Relaxed structures: P-3m1 CaCd2Sb2(0001) on Pm-3m BaSnO3(110)

5 cells of CaCd2Sb2(0001) on 4 of BaSnO3(110), with [1-100] along [001]; the film is strained by +2.0% and +0.0% in the plane and −0.6% along its normal. The learned potential PET-MAD placed the film on the substrate, for up to three pairs of terminations. DFT then relaxed up to 6 Å on each side of the interface, with the rest of the substrate held and the rest of the film rigid, and the same atoms of each slab alone.

The interface (28 Ba, 15 Ca, 30 Cd, 84 O, 30 Sb and 28 Sn atoms), relaxed in r2SCAN+rVV10:
215
Lattice="-8.2465 0 0 -4.1233 -11.6624 0 0 0 56" pbc="T T F"
O -10.307 -7.192 6.954
O -6.184 -7.192 6.954
O -6.184 -1.361 6.954
O -2.061 -1.361 6.954
Ba -8.245 -5.979 7.962
Ba -4.122 -5.979 7.962
Ba -8.245 -0.147 7.962
Ba -4.122 -0.147 7.962
O -8.245 -9.041 8.106
O -4.122 -9.041 8.106
O -8.245 -3.21 8.106
O -4.122 -3.21 8.106
Sn -10.307 -8.688 8.203
Sn -6.183 -8.688 8.203
Sn -6.183 -2.857 8.203
Sn -2.06 -2.857 8.203
O -10.308 -10.358 9.401
O -6.185 -10.358 9.401
O -6.185 -4.527 9.401
O -2.061 -4.527 9.401
O -10.312 -7.433 9.774
O -6.188 -7.433 9.774
O -6.188 -1.601 9.774
O -2.065 -1.601 9.774
O -8.247 -11.645 11.033
O -4.124 -11.645 11.033
Sn -10.309 -5.837 11.037
O -8.247 -5.814 11.033
Sn -6.185 -5.837 11.037
O -4.124 -5.814 11.033
Sn -6.185 -0.006 11.037
Sn -2.062 -0.006 11.037
Ba -8.249 -8.774 11.083
Ba -4.126 -8.774 11.083
Ba -8.249 -2.942 11.083
Ba -4.126 -2.942 11.083
O -10.308 -10.205 12.506
O -6.185 -10.205 12.506
O -10.308 -7.289 12.506
O -6.185 -7.289 12.506
O -6.185 -4.373 12.506
O -2.062 -4.373 12.506
O -6.185 -1.458 12.506
O -2.062 -1.458 12.506
Sn -10.308 -8.747 13.963
O -8.246 -8.747 13.963
Sn -6.185 -8.747 13.963
O -4.123 -8.747 13.963
Ba -8.247 -5.831 13.963
Ba -4.123 -5.831 13.963
O -8.247 -2.916 13.963
Sn -6.185 -2.916 13.963
O -4.123 -2.916 13.963
Sn -2.062 -2.916 13.963
Ba -4.123 0 13.963
Ba 0 0 13.963
O -10.308 -10.205 15.421
O -6.185 -10.205 15.421
O -10.308 -7.289 15.421
O -6.185 -7.289 15.421
O -6.185 -4.373 15.421
O -2.062 -4.373 15.421
O -6.185 -1.458 15.421
O -2.062 -1.458 15.421
Ba -8.246 -8.747 16.879
Ba -4.123 -8.747 16.879
O -8.247 -5.831 16.879
Sn -6.185 -5.831 16.879
O -4.123 -5.831 16.879
Sn -2.062 -5.831 16.879
Ba -8.247 -2.916 16.879
Ba -4.123 -2.916 16.879
Sn -6.185 0 16.879
O -4.123 0 16.879
Sn -2.062 0 16.879
O 0 0 16.879
O -10.308 -10.205 18.337
O -6.185 -10.205 18.337
O -10.308 -7.289 18.337
O -6.185 -7.289 18.337
O -6.185 -4.373 18.337
O -2.062 -4.373 18.337
O -6.185 -1.458 18.337
O -2.062 -1.458 18.337
Sn -10.308 -8.747 19.795
O -8.246 -8.747 19.795
Sn -6.185 -8.747 19.795
O -4.123 -8.747 19.795
Ba -8.247 -5.831 19.795
Ba -4.123 -5.831 19.795
O -8.247 -2.916 19.795
Sn -6.185 -2.916 19.795
O -4.123 -2.916 19.795
Sn -2.062 -2.916 19.795
Ba -4.123 0 19.795
Ba 0 0 19.795
O -10.308 -10.205 21.253
O -6.185 -10.205 21.253
O -10.308 -7.289 21.253
O -6.185 -7.289 21.253
O -6.185 -4.373 21.253
O -2.062 -4.373 21.253
O -6.185 -1.458 21.253
O -2.062 -1.458 21.253
O -8.24 -11.638 22.726
Ba -8.252 -8.76 22.667
Ba -4.11 -8.768 22.673
Sn -10.306 -5.84 22.723
O -8.243 -5.822 22.738
Sn -6.179 -5.823 22.724
O -4.119 -5.806 22.724
Ba -8.227 -2.938 22.696
Ba -4.133 -2.945 22.688
O -8.245 -0.007 22.724
Sn -6.181 -0.01 22.722
Sn -2.058 -0.016 22.701
O -10.328 -7.416 24.011
O -6.144 -1.579 24.029
O -2.086 -1.561 24.044
O -6.15 -7.35 24.074
O -10.316 -10.345 24.322
O -6.159 -10.337 24.297
O -6.179 -4.486 24.339
O -2.05 -4.537 24.364
O -8.247 -8.946 25.515
Sn -6.18 -8.727 25.521
O -4.1 -8.956 25.618
Sn -10.293 -8.696 25.561
O -8.228 -3.081 25.602
Sn -2.057 -2.888 25.56
Sn -6.17 -2.817 25.623
O -4.123 -3.155 25.668
Ba -8.267 -0.077 25.739
Ba -4.089 -0.07 25.7
Ba -8.192 -5.909 25.772
Ba -4.153 -5.944 25.782
O -10.289 -7.123 26.771
O -6.172 -1.187 26.79
O -2.068 -1.416 26.858
O -6.19 -7.423 26.974
Cd -6.023 -8.812 28.813
Cd -6.082 -0.197 28.829
Cd -10.097 -7.017 28.955
Cd -1.834 -2.021 28.958
Cd -5.921 -4.484 29.223
Sb -8.713 -4.51 29.41
Sb -8.726 -9.41 29.481
Sb -4.605 -11.28 29.596
Sb -4.506 -6.761 29.946
Sb -4.515 -2.216 29.936
Ca -7.276 -11.455 31.502
Ca -11.373 -9.197 31.5
Ca -7.365 -6.871 31.465
Ca -7.364 -2.124 31.482
Ca -3.07 -4.495 31.565
Sb -10.031 -11.505 33.325
Sb -5.907 -9.158 33.317
Sb -10.025 -6.845 33.324
Sb -5.92 -4.502 33.314
Sb -1.782 -2.156 33.325
Cd -4.521 -11.498 34.298
Cd -8.645 -9.165 34.298
Cd -4.521 -6.833 34.298
Cd -8.645 -4.5 34.298
Cd -4.521 -2.168 34.298
Cd -10.039 -11.496 36.267
Cd -5.915 -9.164 36.267
Cd -10.039 -6.831 36.267
Cd -5.915 -4.499 36.267
Cd -1.792 -2.166 36.267
Sb -4.528 -11.495 37.269
Sb -8.652 -9.163 37.269
Sb -4.528 -6.83 37.269
Sb -8.652 -4.498 37.269
Sb -4.528 -2.165 37.269
Ca -7.28 -11.496 39.05
Ca -11.403 -9.164 39.05
Ca -7.28 -6.832 39.05
Ca -3.156 -4.499 39.05
Ca -7.28 -2.167 39.05
Sb -10.032 -11.496 40.834
Sb -5.908 -9.163 40.834
Sb -10.032 -6.831 40.834
Sb -5.908 -4.498 40.834
Sb -1.785 -2.166 40.834
Cd -4.521 -11.498 41.834
Cd -8.645 -9.165 41.834
Cd -4.521 -6.833 41.834
Cd -8.645 -4.5 41.834
Cd -4.521 -2.168 41.834
Cd -10.039 -11.496 43.803
Cd -5.915 -9.164 43.803
Cd -10.039 -6.831 43.803
Cd -5.915 -4.499 43.803
Cd -1.792 -2.166 43.803
Sb -4.528 -11.495 44.805
Sb -8.652 -9.163 44.805
Sb -4.528 -6.83 44.805
Sb -8.652 -4.498 44.805
Sb -4.528 -2.165 44.805
Ca -7.267 -11.497 46.56
Ca -11.391 -9.165 46.56
Ca -7.267 -6.832 46.56
Ca -3.144 -4.5 46.56
Ca -7.267 -2.168 46.56
Sb -10.033 -11.495 48.518
Sb -5.91 -9.163 48.518
Sb -10.033 -6.83 48.518
Sb -5.91 -4.498 48.518
Sb -1.786 -2.166 48.518
Cd -4.515 -11.497 49.027
Cd -8.638 -9.164 49.027
Cd -4.515 -6.832 49.027
Cd -8.638 -4.499 49.027
Cd -4.515 -2.167 49.027

The strained slab of P-3m1 CaCd2Sb2(0001) alone (15 Ca, 30 Cd and 30 Sb atoms), relaxed in r2SCAN+rVV10:
75
Lattice="-8.2465 0 0 -4.1233 -11.6624 0 0 0 33.6" pbc="T T F"
Cd -10.001 -11.515 6.835
Cd -5.877 -9.182 6.838
Cd -10.001 -6.85 6.837
Cd -5.877 -4.518 6.837
Cd -1.754 -2.185 6.837
Sb -4.486 -11.514 7.349
Sb -8.609 -9.182 7.35
Sb -4.486 -2.184 7.35
Sb -4.486 -6.849 7.351
Sb -8.609 -4.517 7.35
Ca -7.246 -11.517 9.279
Ca -11.368 -9.185 9.279
Ca -7.245 -6.852 9.279
Ca -3.122 -4.52 9.279
Ca -7.245 -2.186 9.279
Sb -9.984 -11.518 11.051
Sb -5.86 -9.185 11.051
Sb -9.984 -6.853 11.051
Sb -5.861 -4.52 11.051
Sb -1.737 -2.188 11.051
Cd -4.471 -11.517 12.039
Cd -8.594 -9.184 12.039
Cd -4.471 -6.852 12.039
Cd -8.594 -4.52 12.039
Cd -4.471 -2.187 12.039
Cd -9.988 -11.515 14.008
Cd -5.865 -9.183 14.008
Cd -9.988 -6.851 14.008
Cd -5.865 -4.518 14.008
Cd -1.742 -2.186 14.008
Sb -4.478 -11.515 15.01
Sb -8.601 -9.182 15.01
Sb -4.478 -6.85 15.01
Sb -8.601 -4.517 15.01
Sb -4.478 -2.185 15.01
Ca -7.229 -11.516 16.792
Ca -11.353 -9.183 16.792
Ca -7.229 -6.851 16.792
Ca -3.106 -4.518 16.792
Ca -7.229 -2.186 16.792
Sb -9.981 -11.515 18.575
Sb -5.858 -9.183 18.575
Sb -9.981 -6.85 18.575
Sb -5.858 -4.518 18.575
Sb -1.735 -2.185 18.575
Cd -4.471 -11.517 19.576
Cd -8.594 -9.184 19.576
Cd -4.471 -6.852 19.576
Cd -8.594 -4.52 19.576
Cd -4.471 -2.187 19.576
Cd -9.988 -11.515 21.545
Cd -5.865 -9.183 21.545
Cd -9.988 -6.851 21.545
Cd -5.865 -4.518 21.545
Cd -1.742 -2.186 21.545
Sb -4.478 -11.515 22.547
Sb -8.601 -9.182 22.547
Sb -4.478 -6.85 22.547
Sb -8.601 -4.517 22.547
Sb -4.478 -2.185 22.547
Ca -7.217 -11.517 24.301
Ca -11.34 -9.184 24.301
Ca -7.217 -6.852 24.301
Ca -3.094 -4.519 24.301
Ca -7.217 -2.187 24.301
Sb -9.982 -11.515 26.26
Sb -5.859 -9.182 26.26
Sb -9.982 -6.85 26.26
Sb -5.859 -4.517 26.26
Sb -1.736 -2.185 26.26
Cd -4.464 -11.516 26.769
Cd -8.588 -9.184 26.769
Cd -4.464 -6.851 26.769
Cd -8.588 -4.519 26.769
Cd -4.464 -2.186 26.769
